Relaxed point defects in Nb2O5 (P41212)

Each is one defect in a periodic cell, named by the atoms that it adds and removes. Nearby atoms may have rearranged, and its site needn't be the most stable one. Unless it was free, the lattice is the bulk crystal's, which may come from another functional.

One interstitial Nb atom (Nb65O160, charge +5), loosely relaxed in r2SCAN:
225
Lattice="7.8023 7.8023 0 -7.8023 7.8023 0 0 0 25.7025" pbc="T T T"
O 1.042 1.31 -0.002
O -2.598 8.485 0.005
O 0.844 8.904 0.021
O 0.928 12.602 0.009
Nb 2.515 2.91 0.1
O 3.02 4.341 1.37
O -4.775 9.282 1.374
O -0.948 5.073 1.836
O 6.867 8.555 1.829
O 2.945 8.939 1.833
Nb 0.872 0.896 1.931
Nb -3.001 4.858 1.891
Nb 0.847 4.921 1.946
Nb -2.778 8.729 1.893
Nb 1.024 8.789 1.888
Nb 4.828 8.755 1.868
O 2.943 12.487 1.85
Nb 0.997 12.633 1.893
Nb -2.803 12.671 1.887
O -0.941 12.835 1.967
O -0.933 8.609 2.062
O -2.765 2.913 2.273
O 0.891 2.923 2.253
O -6.579 6.814 2.275
O -3.143 6.83 2.344
O 1.212 6.819 2.274
O 4.663 6.797 2.305
O -2.699 10.715 2.326
O 0.857 10.72 2.355
O -2.906 4.861 4.003
O 1.011 4.876 3.991
O 4.809 4.873 3.985
O -6.761 8.762 3.98
O -3.024 8.755 4.015
O 4.876 8.761 3.99
O 0.965 12.669 4.044
O 0.998 8.771 4.051
O 2.885 2.928 4.323
O -1.01 6.809 4.333
O 6.791 6.829 4.299
O -0.983 2.892 4.45
O 2.908 10.722 4.381
Nb -3.093 10.709 4.536
Nb 4.731 10.71 4.546
Nb 0.844 2.917 4.561
O -4.926 6.76 4.618
Nb -3.095 6.806 4.579
O 2.884 6.824 4.593
Nb 4.713 6.819 4.566
Nb 0.805 6.855 4.587
O -1.016 10.703 4.582
Nb 0.818 10.717 4.595
Nb 0.803 14.594 4.582
O -2.939 2.944 6.401
O 1.017 2.96 6.4
O -2.809 6.859 6.419
O 0.839 6.869 6.429
O 4.997 6.854 6.407
O -3.046 10.761 6.399
O 1.071 10.757 6.433
O 0.798 14.677 6.423
O 1.021 1.075 8.243
O 1.01 4.972 8.244
Nb -2.9 3.165 8.339
O -2.909 4.968 8.261
O 4.908 4.97 8.263
Nb -2.892 7.069 8.35
Nb 4.907 7.067 8.341
O -2.896 8.872 8.265
O 1.005 8.874 8.274
O 4.887 8.871 8.262
Nb -2.905 10.968 8.33
O 1.009 12.783 8.255
Nb 1.006 3.171 8.353
Nb -6.806 7.076 8.363
Nb 0.998 7.073 8.369
Nb 1.008 10.979 8.364
O -0.952 2.965 8.795
O 2.948 2.971 8.807
O -4.854 6.87 8.785
O -0.954 6.864 8.827
O 2.949 6.861 8.785
O 6.847 6.882 8.825
O -0.955 10.771 8.787
O 2.953 10.772 8.812
O 0.999 2.888 10.459
O -2.905 6.784 10.472
O 1.001 6.783 10.47
O 4.898 6.787 10.468
O -2.903 10.686 10.458
O 0.999 10.689 10.471
O 4.904 10.686 10.463
O 0.999 14.594 10.463
O -0.914 4.778 10.935
O 2.975 4.78 10.921
O -4.832 8.68 10.923
O -0.913 8.681 10.928
O 2.971 8.679 10.918
O 6.893 8.682 10.94
O -0.912 12.581 10.927
O 2.969 12.582 10.921
Nb -0.96 2.685 10.967
Nb -4.859 6.586 10.971
Nb -0.962 6.585 10.975
Nb 2.947 6.586 10.974
Nb -4.856 10.488 10.967
Nb -0.965 10.487 10.965
Nb 2.947 10.486 10.971
Nb -0.963 14.387 10.969
O -1.041 2.89 12.857
O 2.872 2.892 12.856
O -4.934 6.781 12.858
O -1.034 6.796 12.861
O 2.871 6.781 12.861
O 6.769 6.787 12.856
O -1.046 10.687 12.855
O 2.881 10.684 12.859
Nb -1.229 2.955 14.746
Nb 2.672 2.951 14.748
Nb 6.571 6.847 14.745
Nb -1.229 10.752 14.747
O 0.862 2.969 14.773
Nb -5.131 6.846 14.752
O 0.863 6.847 14.773
Nb 2.671 6.842 14.755
O -3.04 6.869 14.777
Nb -1.231 6.856 14.75
O 4.762 6.869 14.775
O -3.039 10.748 14.78
Nb 2.672 10.747 14.751
O 0.862 10.768 14.766
O 4.765 10.751 14.783
O 0.862 14.651 14.773
O -4.948 8.799 15.245
O -1.015 8.803 15.25
O 6.784 8.803 15.244
O -1.035 12.698 15.244
O -1.034 4.901 15.251
O 2.879 4.898 15.258
O 2.86 8.794 15.254
O 2.88 12.698 15.25
O 2.939 2.95 16.908
O -0.947 2.953 16.929
O -4.855 6.847 16.927
O 2.946 6.844 16.932
O -0.948 6.851 16.901
O 6.847 6.851 16.893
O 2.943 10.747 16.909
O -0.951 10.755 16.934
Nb -0.753 0.999 17.345
Nb -4.652 4.894 17.367
O -2.845 4.903 17.432
Nb -0.75 4.912 17.364
O 1.057 4.909 17.443
Nb 3.149 4.892 17.384
O -6.752 8.804 17.448
Nb -4.654 8.806 17.36
O -2.848 8.813 17.385
Nb -0.756 8.803 17.365
O 1.048 8.814 17.434
Nb 3.145 8.8 17.368
O 4.95 8.819 17.413
O -2.849 12.702 17.413
Nb -0.751 12.713 17.365
O 1.054 12.714 17.417
O 2.974 4.78 19.329
O -0.955 4.963 19.304
O -1.005 8.628 19.292
O 6.793 8.637 19.275
O 2.916 8.779 19.305
O -4.825 8.852 19.295
O 2.93 12.564 19.297
O -0.974 12.788 19.295
Nb -0.987 4.689 21.139
Nb -4.853 8.585 21.139
Nb -1.014 8.592 21.148
Nb 6.748 8.584 21.119
O -0.786 10.672 21.097
Nb -0.958 12.483 21.135
O -0.866 2.867 21.157
Nb 2.945 4.662 21.186
O -4.76 6.769 21.163
Nb 2.879 8.569 21.152
Nb 2.911 12.471 21.154
O 3.027 6.751 21.254
O 2.857 2.857 21.394
O -1.016 6.781 21.403
O 2.854 10.66 21.363
O -1.017 14.58 21.387
O -2.92 4.778 21.669
O 0.99 4.901 21.728
O -6.834 8.705 21.669
O 0.948 8.67 21.726
O -2.923 8.912 21.715
O 4.844 8.851 21.664
O -2.895 12.491 21.739
O 0.983 12.77 21.703
O -0.99 1.22 23.355
O -0.969 4.768 23.395
O -4.876 5.077 23.381
O 2.967 5.051 23.444
O -4.857 8.605 23.361
O 2.896 8.712 23.417
O -1.046 9.114 23.379
O -0.964 12.537 23.381
Nb 0.892 1.081 23.689
O -2.793 6.923 23.679
O 5.064 6.974 23.67
Nb -2.937 5.039 23.802
Nb 0.938 5.123 23.778
Nb 4.916 5.218 23.808
Nb 0.917 9.042 23.81
Nb 4.783 9.034 23.799
O 1.156 10.844 23.796
Nb 0.951 12.888 23.82
Nb -2.962 8.788 23.867
O 4.728 10.851 23.899
O 1.436 2.933 23.961
O 0.828 6.907 24
O -6.957 6.956 24.071
O -3.75 10.594 24.752
O 1.043 4.588 25.684
O -2.873 5.04 25.692
O 4.925 8.724 25.674
O -2.668 12.887 25.674

One interstitial Nb atom (Nb65O160, charge +4, atomic moments summing to 0.9 μB), loosely relaxed in r2SCAN:
225
Lattice="7.8023 7.8023 0 -7.8023 7.8023 0 0 0 25.7025" pbc="T T T"
O 0.837 8.914 0.019
O 0.9 12.581 0.013
Nb 2.549 2.917 0.075
O 3.017 4.339 1.339
O -4.767 9.293 1.341
O -0.921 5.067 1.817
O 6.885 8.55 1.827
O 2.962 8.918 1.798
O 2.969 12.495 1.81
Nb 0.887 0.909 1.935
Nb -2.958 4.856 1.903
Nb 0.881 4.918 1.949
Nb -2.764 8.732 1.906
Nb 1.043 8.795 1.898
Nb 4.844 8.753 1.879
Nb 1.048 12.639 1.911
Nb -2.763 12.677 1.893
O -0.929 12.83 1.979
O -0.932 8.604 2.051
O -2.753 2.909 2.292
O 0.886 2.917 2.315
O -6.555 6.826 2.306
O 1.234 6.805 2.298
O 4.672 6.784 2.334
O -2.701 10.712 2.345
O -3.134 6.834 2.363
O 0.9 10.717 2.372
O -2.9 4.86 4.01
O 1.016 4.874 4.006
O 4.807 4.866 4
O -6.753 8.757 4.003
O -3.036 8.757 4.017
O 4.876 8.755 3.998
O 0.974 12.666 4.047
O 1.008 8.766 4.052
O -1.008 6.815 4.333
O 6.794 6.821 4.307
O 2.884 2.929 4.351
O 2.908 10.722 4.393
O -0.989 2.891 4.496
Nb -3.095 10.711 4.53
Nb 4.728 10.704 4.538
Nb 0.839 2.911 4.556
Nb -3.094 6.806 4.571
Nb 0.808 6.845 4.577
O 2.887 6.827 4.635
Nb 4.713 6.81 4.56
O -1.016 10.694 4.589
Nb 0.816 10.712 4.583
Nb 0.806 14.599 4.573
O -4.92 6.742 4.658
O 1.033 2.951 6.411
O -2.782 6.868 6.42
O 0.824 6.855 6.432
O 5.02 6.853 6.412
O 4.851 10.738 6.406
O -3.034 10.756 6.407
O 1.07 10.75 6.431
O 0.792 14.685 6.426
O 1.034 1.07 8.271
Nb -2.907 3.16 8.332
Nb 1.001 3.164 8.346
O -2.899 4.965 8.271
O 1.019 4.969 8.264
O 4.916 4.967 8.284
Nb -2.898 7.063 8.34
Nb 4.901 7.061 8.333
O -2.896 8.869 8.291
O 1.021 8.869 8.276
O 4.892 8.867 8.287
Nb -2.912 10.963 8.326
O 1.018 12.777 8.258
Nb -6.814 7.068 8.355
Nb 0.99 7.066 8.36
Nb 1.002 10.971 8.354
O -0.952 2.961 8.794
O 2.949 2.971 8.813
O -4.853 6.861 8.782
O -0.955 6.867 8.829
O 2.95 6.857 8.783
O 6.846 6.879 8.827
O -0.954 10.766 8.787
O 2.952 10.773 8.813
O 0.999 2.888 10.466
O -2.906 6.783 10.475
O 1.001 6.786 10.47
O 4.898 6.786 10.472
O -2.902 10.689 10.467
O 0.998 10.689 10.471
O 4.903 10.689 10.467
O 0.999 14.592 10.467
O -0.907 4.782 10.939
O 2.977 4.783 10.93
O -4.826 8.683 10.929
O -0.908 8.685 10.938
O 2.975 8.682 10.923
O 6.897 8.685 10.946
O -0.905 12.584 10.933
O 2.972 12.585 10.93
Nb -0.963 2.689 10.963
Nb -4.863 6.59 10.966
Nb -0.966 6.589 10.97
Nb 2.942 6.59 10.968
Nb -4.859 10.491 10.966
Nb -0.968 10.492 10.962
Nb 2.944 10.491 10.966
Nb -0.967 14.391 10.965
O -1.042 2.896 12.856
O 2.874 2.894 12.857
O -4.937 6.787 12.857
O -1.031 6.798 12.859
O 2.866 6.786 12.859
O 6.773 6.791 12.856
O -1.046 10.693 12.855
O 2.882 10.688 12.858
Nb -1.225 2.963 14.745
Nb 2.675 2.959 14.749
Nb -1.228 6.863 14.748
Nb 6.574 6.855 14.743
Nb -1.226 10.76 14.746
Nb 2.675 10.755 14.75
O 0.863 2.98 14.772
Nb 2.675 6.849 14.753
Nb -5.128 6.855 14.751
O -3.039 6.88 14.774
O 0.865 6.853 14.774
O 4.763 6.88 14.77
O -3.037 10.755 14.781
O 0.864 10.78 14.766
O 4.766 10.759 14.783
O 0.864 14.658 14.774
O -1.038 4.909 15.246
O -4.949 8.807 15.245
O -1.013 8.812 15.243
O 2.86 8.802 15.249
O 6.786 8.812 15.239
O -1.038 12.708 15.241
O 2.883 12.707 15.248
O 2.881 4.906 15.254
O -0.951 2.961 16.93
O 2.933 2.957 16.908
O -4.859 6.855 16.931
O -0.956 6.858 16.897
O 2.945 6.852 16.933
O 6.84 6.859 16.889
O -0.955 10.763 16.935
O 2.938 10.755 16.906
Nb -0.76 1.006 17.347
Nb -4.662 4.901 17.372
O -2.854 4.909 17.434
Nb -0.759 4.919 17.368
O 1.049 4.92 17.434
Nb 3.139 4.9 17.388
O -6.757 8.81 17.444
Nb -4.661 8.814 17.368
O -2.854 8.821 17.379
Nb -0.762 8.81 17.366
O 1.043 8.818 17.421
Nb 3.138 8.809 17.37
O 4.944 8.83 17.41
O -2.857 12.707 17.408
Nb -0.761 12.722 17.369
O 1.046 12.723 17.408
O 2.964 4.773 19.326
O -0.961 4.977 19.3
O -1.002 8.635 19.286
O 6.791 8.637 19.272
O 2.908 8.801 19.302
O -4.831 8.863 19.298
O 2.909 12.557 19.295
O -0.984 12.813 19.294
O -0.855 2.866 21.133
Nb -1.008 4.687 21.143
O -4.759 6.768 21.149
Nb -4.858 8.584 21.149
Nb 6.74 8.585 21.124
O -0.771 10.674 21.061
Nb -0.969 12.482 21.138
Nb 2.926 4.662 21.191
O 3.039 6.752 21.223
Nb -1.02 8.594 21.152
Nb 2.874 8.569 21.154
Nb 2.888 12.472 21.16
O 2.833 2.857 21.388
O -1.036 6.78 21.385
O 6.767 6.778 21.383
O 2.824 10.66 21.365
O -2.938 4.758 21.657
O 0.976 4.916 21.724
O 0.943 8.645 21.722
O -6.84 8.689 21.668
O -2.93 8.922 21.696
O 4.836 8.863 21.653
O -2.909 12.472 21.732
O 0.966 12.783 21.702
O -0.997 1.222 23.344
O -0.985 4.738 23.379
O -4.892 5.084 23.385
O 2.945 5.059 23.438
O -4.862 8.594 23.373
O 2.89 8.683 23.413
O -1.043 9.109 23.36
O -0.977 12.523 23.373
O -2.773 6.907 23.623
O 5.055 6.951 23.626
Nb 0.894 1.081 23.697
Nb -2.954 5.016 23.812
Nb 0.919 5.109 23.783
Nb 4.902 5.192 23.812
Nb 0.925 9.031 23.82
Nb 4.79 9.007 23.809
O 1.158 10.834 23.769
Nb 0.934 12.879 23.843
O 1.451 2.927 23.914
Nb -2.947 8.762 23.868
O 4.692 10.833 23.885
O 0.798 6.891 24.019
O 0.834 14.753 24.077
O -3.712 10.628 24.713
O 1.029 1.338 25.695
O 1.023 4.542 25.675
O -2.854 5.046 25.682
O -2.604 8.478 25.697
O 4.952 8.704 25.666
O -2.664 12.911 25.672

O in place of one Nb atom (Nb63O161, charge -1), loosely relaxed in r2SCAN:
224
Lattice="7.8023 7.8023 0 -7.8023 7.8023 0 0 0 25.7025" pbc="T T T"
O 0.992 5.038 0.027
O 1.081 8.789 0.005
O 0.985 12.627 0.002
O -3.132 8.858 0.052
O -5.985 9.063 1.015
O -0.705 0.941 1.653
O -0.877 8.769 1.8
O -4.762 4.798 1.852
Nb -2.689 4.876 1.901
O 3.039 4.941 1.866
O -0.892 5.087 1.906
Nb -2.633 8.771 1.915
Nb 1.352 8.818 1.934
O 3.129 8.825 1.905
Nb 5.365 8.781 1.884
O -0.884 12.593 1.913
Nb -2.698 12.686 1.895
Nb 1.223 12.722 1.942
Nb 1.212 4.921 1.953
O -5.306 8.637 1.974
O -2.999 6.86 2.342
O -2.98 10.704 2.335
O -2.723 2.941 2.368
O -6.735 6.764 2.441
O 5.011 6.832 2.352
O 1.06 6.914 2.412
O 1.018 10.72 2.391
O 0.936 3.104 2.453
O -3.006 4.895 4.032
O 4.794 4.875 4.03
O -3.046 8.786 3.977
O 0.967 8.819 4.048
O 5.032 8.786 4.02
O 1.003 5.004 4.087
O 0.998 12.634 4.063
Nb 0.734 2.916 4.398
Nb 0.753 14.718 4.427
O 0.813 1.01 4.456
O 2.822 2.936 4.531
Nb -3.159 6.817 4.531
Nb 4.684 6.848 4.507
O -1.078 6.922 4.472
Nb 0.748 6.872 4.531
O 2.877 6.956 4.521
Nb -3.174 10.742 4.524
O -1.081 10.69 4.49
O 2.872 10.655 4.487
Nb 4.683 10.707 4.513
Nb 0.744 10.76 4.529
O -1.055 14.49 4.51
O -1.07 3.112 4.587
O -4.968 6.846 4.589
O 0.98 3.235 6.388
O -2.909 6.876 6.42
O 0.933 6.852 6.448
O 4.851 6.894 6.413
O -2.958 10.736 6.417
O 4.809 10.699 6.421
O 0.952 10.813 6.442
O 0.938 14.476 6.413
O 0.977 1.069 8.231
Nb 0.983 3.167 8.216
Nb -6.822 7.039 8.221
Nb -2.917 3.146 8.304
O -2.933 4.959 8.294
O 4.879 4.963 8.3
Nb 0.984 7.034 8.322
Nb -2.916 7.051 8.319
Nb 4.89 7.052 8.308
Nb 0.983 10.949 8.327
Nb -2.926 10.952 8.312
O -2.906 8.863 8.351
O 0.974 8.854 8.393
O 4.885 8.86 8.375
O 0.987 4.971 8.536
O 0.992 12.754 8.492
O 2.928 2.947 8.783
O -0.97 2.958 8.772
O -4.874 6.875 8.778
O -0.97 6.851 8.814
O 2.932 6.864 8.805
O 6.837 6.859 8.781
O 2.929 10.744 8.806
O -0.974 10.761 8.804
O 0.979 2.822 10.493
O -2.917 2.931 10.461
O -2.926 6.748 10.461
O 4.889 6.747 10.46
O 0.982 6.849 10.535
O -6.821 6.859 10.481
O 0.979 10.642 10.511
O -2.926 10.731 10.462
Nb -0.957 2.693 10.92
Nb -4.89 6.6 10.922
Nb -0.965 6.594 10.949
Nb 2.935 6.596 10.947
Nb -4.89 10.495 10.925
Nb -0.98 10.495 10.944
Nb 2.941 10.497 10.945
Nb -0.95 14.401 10.926
O -0.943 4.783 10.976
O 2.933 4.785 10.964
O -4.774 8.687 10.981
O -1.036 8.687 10.97
O 3.023 8.688 10.985
O 6.765 8.686 10.958
O -0.933 12.59 10.967
O 2.922 12.591 10.951
O -1.025 2.884 12.84
O 2.875 2.905 12.842
O -4.928 6.777 12.842
O 6.781 6.793 12.842
O -1.037 6.796 12.857
O 2.902 6.787 12.857
O -1.034 10.694 12.855
O 2.892 10.71 12.855
Nb -1.204 2.938 14.72
Nb 2.695 2.948 14.721
Nb -5.107 6.833 14.722
Nb -1.208 6.836 14.741
Nb 2.697 6.841 14.738
Nb 6.598 6.833 14.724
Nb -1.206 10.738 14.74
Nb 2.697 10.745 14.738
O 0.879 2.951 14.772
O 0.88 6.845 14.759
O 4.784 6.85 14.779
O -3.024 6.854 14.78
O -3.023 10.74 14.779
O 0.881 10.748 14.767
O 4.783 10.743 14.777
O 0.879 14.642 14.771
O -1.021 4.886 15.223
O 2.892 4.891 15.223
O -4.923 8.79 15.207
O -1.007 8.787 15.231
O 2.886 8.791 15.229
O 6.792 8.787 15.218
O -1.019 12.687 15.226
O 2.892 12.689 15.227
O -0.949 2.935 16.907
O -4.849 6.837 16.901
O -0.938 6.834 16.911
O 2.954 6.839 16.91
O -4.845 10.743 16.901
O -0.944 10.739 16.918
O 2.96 10.742 16.913
O -0.943 14.639 16.904
Nb -4.648 8.793 17.339
Nb -0.747 0.985 17.355
Nb -4.657 4.894 17.383
O -2.841 4.904 17.389
Nb -0.755 4.882 17.377
O 1.059 4.891 17.36
Nb 3.145 4.89 17.378
O -6.738 8.803 17.37
O -2.835 8.796 17.358
Nb -0.75 8.786 17.375
O 1.063 8.802 17.374
Nb 3.151 8.793 17.373
O 4.965 8.795 17.385
O -2.842 12.7 17.386
Nb -0.754 12.692 17.379
O 1.06 12.699 17.369
O -4.829 8.737 19.247
O -0.929 4.837 19.283
O 2.936 4.846 19.278
O -0.95 8.708 19.282
O 2.94 8.733 19.276
O 6.863 8.718 19.265
O -0.937 12.647 19.284
O 2.943 12.633 19.285
Nb -4.837 8.549 21.13
Nb 6.741 8.546 21.144
O -1.059 2.819 21.189
Nb -1.007 4.635 21.176
Nb 2.891 4.639 21.172
O -5.019 6.746 21.179
O -0.942 6.718 21.232
O 2.786 6.72 21.208
Nb -0.977 8.533 21.172
Nb 2.871 8.536 21.163
O -4.9 10.624 21.163
O -1.03 10.627 21.206
O 2.876 10.635 21.214
Nb -1 12.44 21.177
Nb 2.889 12.449 21.18
O -0.944 14.542 21.223
O -2.963 4.884 21.63
O 4.84 4.864 21.629
O -2.935 8.69 21.633
O 4.826 8.691 21.6
O 0.939 8.77 21.65
O 0.951 1.023 21.675
O 0.941 4.709 21.688
O 0.941 12.625 21.673
O -1.007 4.83 23.342
O -4.927 4.966 23.349
O -4.887 8.801 23.27
O 2.885 8.773 23.328
O 6.782 8.815 23.316
O -1.008 12.698 23.33
O 2.884 4.828 23.353
O -1.013 8.784 23.376
Nb 0.944 1.128 23.671
O 0.907 6.857 23.729
O 4.816 6.899 23.732
O -2.94 10.786 23.727
O 4.769 10.803 23.676
Nb -2.948 5.077 23.82
Nb 4.843 5.087 23.808
O -2.937 6.901 23.796
Nb -2.953 8.978 23.85
Nb 0.95 8.972 23.847
Nb 4.827 8.991 23.827
O 0.916 10.795 23.781
Nb 0.941 5.05 23.863
Nb 0.934 12.873 23.861
O 0.791 14.736 23.992
O 0.874 2.859 24.207
O -5.852 8.333 25.618
O -2.871 4.858 25.686
O 4.931 8.844 25.678
O -2.866 12.694 25.682

O in place of one Nb atom (Nb63O161, charge -3), loosely relaxed in r2SCAN:
224
Lattice="7.8023 7.8023 0 -7.8023 7.8023 0 0 0 25.7025" pbc="T T T"
O 0.937 5.028 0.011
O -5.49 9.523 0.62
O -4.814 8.845 1.631
O -0.821 1.027 1.82
O -0.96 8.834 1.827
O -4.811 4.868 1.861
Nb -2.749 4.894 1.908
O -0.941 5.022 1.903
O 2.989 4.966 1.864
Nb -2.782 8.79 1.922
Nb 1.194 8.833 1.918
O 2.99 8.832 1.882
Nb 5.248 8.797 1.906
O -0.93 12.649 1.883
Nb -2.744 12.694 1.904
Nb 1.166 12.768 1.945
Nb 1.162 4.911 1.95
O -2.863 2.966 2.38
O 4.935 6.846 2.376
O -2.985 6.861 2.396
O 0.963 6.908 2.408
O -2.949 10.764 2.402
O 0.961 10.757 2.399
O 0.97 14.585 2.446
O 0.928 3.095 2.45
O -3.056 8.806 4.047
O 4.929 8.807 4.046
O -3.043 4.909 4.051
O 4.763 4.907 4.051
O 0.96 5.006 4.083
O 0.895 8.83 4.054
O 0.957 12.658 4.078
Nb 0.705 2.914 4.375
Nb 0.71 14.747 4.379
O 0.83 1.028 4.498
O 2.793 2.974 4.545
Nb -3.203 6.839 4.537
O 6.701 6.755 4.541
O -1.116 6.897 4.549
Nb 0.708 6.879 4.524
Nb 4.638 6.861 4.51
O 2.828 6.957 4.53
O 2.826 10.679 4.529
Nb 4.638 10.734 4.514
Nb -3.205 10.758 4.525
Nb 0.708 10.781 4.522
O -1.107 3.086 4.556
O -5.009 6.856 4.573
O -1.114 10.748 4.561
O 0.945 3.235 6.388
O -2.984 6.859 6.444
O 4.807 6.888 6.432
O -2.999 10.768 6.437
O 4.793 10.752 6.434
O 0.912 14.495 6.41
O 0.929 6.872 6.453
O 0.931 10.802 6.453
Nb 0.964 3.16 8.212
Nb -6.843 7.031 8.207
O 0.947 1.068 8.254
Nb -2.934 3.149 8.312
Nb 0.964 7.028 8.323
Nb -2.944 7.051 8.327
Nb 4.869 7.054 8.312
Nb 0.964 10.944 8.326
Nb -2.948 10.956 8.317
O -2.951 4.963 8.363
O 4.853 4.968 8.36
O -2.921 8.866 8.374
O 0.943 8.852 8.426
O 4.867 8.866 8.394
O 0.964 4.968 8.533
O 0.965 12.752 8.497
O 2.905 2.941 8.791
O -0.989 2.96 8.784
O -4.899 6.874 8.792
O -0.995 6.851 8.82
O 2.911 6.867 8.821
O 6.813 6.856 8.787
O 2.91 10.744 8.817
O -0.997 10.762 8.814
O 0.958 2.842 10.504
O -6.844 6.845 10.497
O -2.952 6.765 10.488
O 0.96 6.835 10.547
O 4.866 6.765 10.486
O -2.952 10.716 10.486
O 0.958 10.656 10.527
O 4.863 10.717 10.488
Nb -0.97 2.692 10.935
Nb -4.911 6.596 10.936
Nb -4.907 10.495 10.937
Nb -0.965 14.403 10.936
O -0.991 4.783 10.973
O 2.897 4.783 10.964
Nb -0.984 6.594 10.957
Nb 2.92 6.593 10.959
O -4.845 8.685 10.981
O -1.052 8.686 10.983
O 2.959 8.685 10.993
O 6.751 8.686 10.96
Nb -0.995 10.495 10.952
Nb 2.923 10.496 10.958
O -0.981 12.59 10.968
O 2.887 12.587 10.957
O -1.015 2.877 12.855
O 2.885 2.896 12.855
O -4.921 6.775 12.855
O -1.027 6.782 12.868
O 2.906 6.774 12.87
O 6.789 6.791 12.855
O -1.025 10.697 12.864
O 2.9 10.708 12.867
Nb -1.194 2.916 14.741
Nb 2.705 2.926 14.74
Nb -5.097 6.824 14.741
Nb 6.608 6.825 14.741
O 0.888 2.933 14.782
O -3.016 6.831 14.787
Nb -1.199 6.819 14.755
O 0.889 6.824 14.772
Nb 2.706 6.823 14.756
O 4.792 6.832 14.787
O -3.014 10.722 14.786
Nb -1.198 10.726 14.752
O 0.889 10.73 14.776
Nb 2.707 10.729 14.754
O 4.792 10.721 14.783
O 0.888 14.62 14.783
O -1.013 4.866 15.228
O 2.9 4.871 15.229
O -4.914 8.772 15.215
O -1 8.771 15.223
O 2.893 8.773 15.228
O 6.803 8.77 15.227
O -1.012 12.674 15.227
O 2.901 12.674 15.229
O -0.941 2.917 16.92
O -4.843 6.822 16.916
O -0.932 6.818 16.917
O 2.964 6.821 16.92
O -4.84 10.724 16.913
O -0.936 10.724 16.918
O 2.969 10.725 16.918
O -0.938 14.625 16.918
Nb -0.745 0.968 17.4
Nb -4.649 4.877 17.394
O -2.832 4.89 17.375
Nb -0.748 4.864 17.392
O 1.068 4.881 17.357
Nb 3.152 4.869 17.394
O -6.732 8.784 17.358
Nb -4.646 8.776 17.383
O -2.829 8.78 17.35
Nb -0.744 8.771 17.385
O 1.073 8.785 17.362
Nb 3.157 8.775 17.39
O 4.974 8.782 17.37
O -2.834 12.682 17.374
Nb -0.748 12.678 17.392
O 1.069 12.681 17.361
O -0.924 4.812 19.28
O 2.954 4.812 19.278
O -4.831 8.731 19.265
O -0.931 8.708 19.267
O 2.975 8.723 19.275
O 6.889 8.709 19.289
O -0.929 12.632 19.277
O 2.963 12.599 19.278
O -4.909 6.707 21.133
O -0.992 10.607 21.144
O -1.01 2.803 21.164
Nb -0.971 4.615 21.19
Nb 2.928 4.614 21.189
O -0.902 6.699 21.162
O 2.892 6.703 21.159
Nb -4.845 8.518 21.176
Nb -0.946 8.512 21.175
Nb 2.942 8.516 21.182
Nb 6.847 8.518 21.203
O -4.826 10.607 21.154
O 2.977 10.61 21.176
Nb -0.969 12.417 21.185
Nb 2.925 12.418 21.189
O -0.924 14.511 21.181
O -2.917 4.852 21.631
O -2.896 8.674 21.597
O 4.9 8.678 21.628
O 1.002 8.75 21.605
O -2.92 12.649 21.621
O 0.984 12.586 21.627
O 0.983 4.727 21.659
O -6.799 8.764 21.659
O -0.963 4.847 23.336
O -4.874 4.913 23.331
O 2.931 4.87 23.332
O -4.831 8.757 23.284
O -0.944 8.78 23.302
O 2.947 8.758 23.319
O -0.974 12.647 23.321
O -0.952 1.003 23.353
O -2.929 2.986 23.71
O -2.866 6.88 23.733
O 0.995 6.873 23.667
O 4.915 6.876 23.741
O -2.904 10.787 23.682
O 1.018 10.773 23.721
O 0.908 14.668 23.731
Nb 1.016 1.138 23.823
Nb -2.929 5.069 23.816
Nb 4.873 5.059 23.814
Nb -2.903 8.972 23.82
Nb 0.99 8.953 23.823
Nb 4.888 8.969 23.83
Nb 0.963 12.846 23.849
Nb 0.969 5.064 23.855
O 1.036 2.955 23.969
O -2.904 4.89 25.69
O -6.297 8.5 25.651
O -2.818 8.831 25.663
O 1.005 8.775 25.678
O 4.911 8.808 25.684
O -2.915 12.675 25.687
O 0.961 12.68 25.698
